Relaxed structures: Fm-3m NbC(100) on F-43m HoAuSn(110)

6 cells of NbC(100) on 2 of HoAuSn(110), with [011] along [001]; the film is strained by +4.9% and −1.1% in the plane and −0.5% along its normal. The learned potential PET-MAD placed the film on the substrate, for up to three pairs of terminations. DFT then relaxed up to 6 Å on each side of the interface, with the rest of the substrate held and the rest of the film rigid, and the same atoms of each slab alone.

The interface (20 Au, 36 C, 20 Ho, 36 Nb and 20 Sn atoms), relaxed in r2SCAN+rVV10:
132
Lattice="0 6.6378 0 -9.3873 0 0 0 0 50.4" pbc="T T F"
Sn -7.042 6.595 7.63
Sn -2.348 6.595 7.63
Au -4.695 1.532 7.814
Au -0.001 1.532 7.814
Ho -7.044 3.34 7.837
Ho -2.35 3.34 7.837
Ho -4.693 0.022 10.157
Ho 0 0.022 10.157
Sn -4.694 3.345 10.164
Sn 0 3.345 10.164
Au -7.04 5.004 10.188
Au -2.346 5.004 10.188
Sn -7.04 0 12.55
Sn -2.347 0 12.55
Au -4.694 1.659 12.55
Au 0 1.659 12.55
Ho -7.04 3.319 12.55
Ho -2.347 3.319 12.55
Ho -4.694 0 14.897
Ho 0 0 14.897
Sn -4.694 3.319 14.897
Sn 0 3.319 14.897
Au -7.04 4.978 14.897
Au -2.347 4.978 14.897
Sn -7.04 0 17.244
Sn -2.347 0 17.244
Au -4.694 1.659 17.244
Au 0 1.659 17.244
Ho -7.04 3.319 17.244
Ho -2.347 3.319 17.244
Ho -4.694 0 19.591
Ho 0 0 19.591
Sn -4.694 3.319 19.591
Sn 0 3.319 19.591
Au -7.04 4.978 19.591
Au -2.347 4.978 19.591
Sn -7.04 0 21.937
Sn -2.347 0 21.937
Au -4.694 1.659 21.937
Au 0 1.659 21.937
Ho -7.04 3.319 21.937
Ho -2.347 3.319 21.937
Ho -4.694 0 24.284
Ho 0 0 24.284
Sn -4.694 3.319 24.284
Sn 0 3.319 24.284
Au -7.04 4.978 24.284
Au -2.347 4.978 24.284
Sn -2.348 0.039 26.569
Au -9.357 1.648 26.609
Au -4.724 1.647 26.609
Ho -2.347 3.242 26.554
Sn -7.042 0.013 26.678
Ho -7.04 3.348 26.675
Au -2.35 4.972 28.683
Au -7.046 5.047 28.993
Ho -4.601 0.048 29.076
Ho -0.101 0.049 29.077
Sn -4.626 3.36 29.058
Sn -0.073 3.358 29.053
C -7.055 0.069 31.267
C -3.942 0.065 31.434
C -0.779 0.066 31.433
C -3.933 3.363 31.484
C -0.789 3.363 31.486
Nb -2.36 1.702 31.649
C -7.054 3.344 31.582
Nb -2.359 5.005 31.585
Nb -8.596 1.759 31.67
Nb -5.515 1.757 31.67
Nb -8.586 4.98 31.656
Nb -5.522 4.98 31.656
C -2.361 1.684 33.696
C -2.36 5.04 33.706
Nb -3.944 6.619 33.723
Nb -0.778 6.619 33.723
Nb -7.055 0.031 33.767
C -8.617 1.695 33.752
C -5.491 1.695 33.751
Nb -7.054 3.429 33.808
Nb -3.917 3.409 33.787
Nb -0.804 3.408 33.788
C -8.613 5.032 33.756
C -5.496 5.032 33.755
Nb -8.628 1.708 35.945
Nb -5.479 1.709 35.945
Nb -2.36 1.731 35.932
C -7.054 0.053 35.966
C -3.921 0.051 35.968
C -0.8 0.051 35.968
C -7.054 3.358 36
C -3.923 3.365 35.978
C -0.799 3.365 35.979
Nb -8.633 5.009 35.952
Nb -5.476 5.006 35.952
Nb -2.361 5.039 35.951
Nb -7.055 0.048 38.182
Nb -3.925 0.048 38.182
Nb -0.796 0.048 38.182
C -8.619 1.708 38.182
C -5.49 1.708 38.182
C -2.361 1.708 38.182
Nb -7.055 3.367 38.182
Nb -3.925 3.367 38.182
Nb -0.796 3.367 38.182
C -8.619 5.027 38.182
C -5.49 5.027 38.182
C -2.361 5.027 38.182
C -7.053 0.048 40.432
C -3.924 0.048 40.432
C -0.794 0.048 40.432
Nb -8.617 1.709 40.37
Nb -5.488 1.709 40.37
Nb -2.359 1.709 40.37
C -7.053 3.367 40.432
C -3.924 3.367 40.432
C -0.794 3.367 40.432
Nb -8.617 5.027 40.37
Nb -5.488 5.027 40.37
Nb -2.359 5.027 40.37
Nb -7.051 0.051 42.48
Nb -3.922 0.051 42.48
Nb -0.793 0.051 42.48
Nb -7.051 3.37 42.48
Nb -3.922 3.37 42.48
Nb -0.793 3.37 42.48
C -8.614 1.707 42.678
C -5.485 1.707 42.678
C -2.356 1.707 42.678
C -8.614 5.026 42.678
C -5.485 5.026 42.678
C -2.356 5.026 42.678

The strained slab of Fm-3m NbC(100) alone (36 C and 36 Nb atoms), relaxed in r2SCAN+rVV10:
72
Lattice="0 6.6378 0 -9.3873 0 0 0 0 25.6" pbc="T T F"
C -7.061 3.293 7.221
C -3.932 3.293 7.221
C -0.803 3.293 7.221
C -7.061 6.612 7.221
C -3.932 6.612 7.221
C -0.803 6.612 7.221
Nb -8.626 1.634 7.389
Nb -5.497 1.634 7.389
Nb -2.368 1.634 7.389
Nb -8.625 4.952 7.389
Nb -5.496 4.953 7.389
Nb -2.367 4.953 7.389
C -8.626 1.634 9.442
C -5.497 1.634 9.442
C -2.368 1.634 9.442
C -8.626 4.953 9.442
C -5.497 4.953 9.442
C -2.367 4.953 9.442
Nb -7.061 3.293 9.514
Nb -3.932 3.294 9.514
Nb -0.803 3.293 9.514
Nb -7.061 6.612 9.514
Nb -3.932 6.612 9.514
Nb -0.803 6.612 9.514
Nb -8.624 1.629 11.666
Nb -5.495 1.632 11.666
Nb -2.368 1.633 11.666
C -7.062 3.291 11.715
C -3.932 3.292 11.714
C -0.8 3.29 11.714
Nb -5.497 4.949 11.666
Nb -2.366 4.949 11.666
Nb -8.626 4.953 11.666
C -7.059 6.61 11.714
C -3.931 6.609 11.715
C -0.805 6.611 11.714
C -8.627 1.634 13.915
C -5.498 1.634 13.915
C -2.368 1.634 13.915
Nb -7.062 3.293 13.915
Nb -3.933 3.293 13.915
Nb -0.804 3.293 13.915
C -8.627 4.953 13.915
C -5.498 4.953 13.915
C -2.368 4.953 13.915
Nb -7.062 6.612 13.915
Nb -3.933 6.612 13.915
Nb -0.804 6.612 13.915
Nb -8.625 1.635 16.102
Nb -5.496 1.635 16.102
Nb -2.367 1.635 16.102
Nb -8.625 4.954 16.102
Nb -5.496 4.954 16.102
Nb -2.367 4.954 16.102
C -7.06 3.293 16.165
C -3.931 3.293 16.165
C -0.802 3.293 16.165
C -7.06 6.612 16.165
C -3.931 6.612 16.165
C -0.802 6.612 16.165
Nb -7.059 3.296 18.213
Nb -3.93 3.296 18.213
Nb -0.801 3.296 18.213
Nb -7.059 6.615 18.213
Nb -3.93 6.615 18.213
Nb -0.801 6.615 18.213
C -8.622 1.633 18.41
C -5.493 1.633 18.41
C -2.364 1.633 18.41
C -8.622 4.952 18.41
C -5.493 4.952 18.41
C -2.364 4.952 18.41
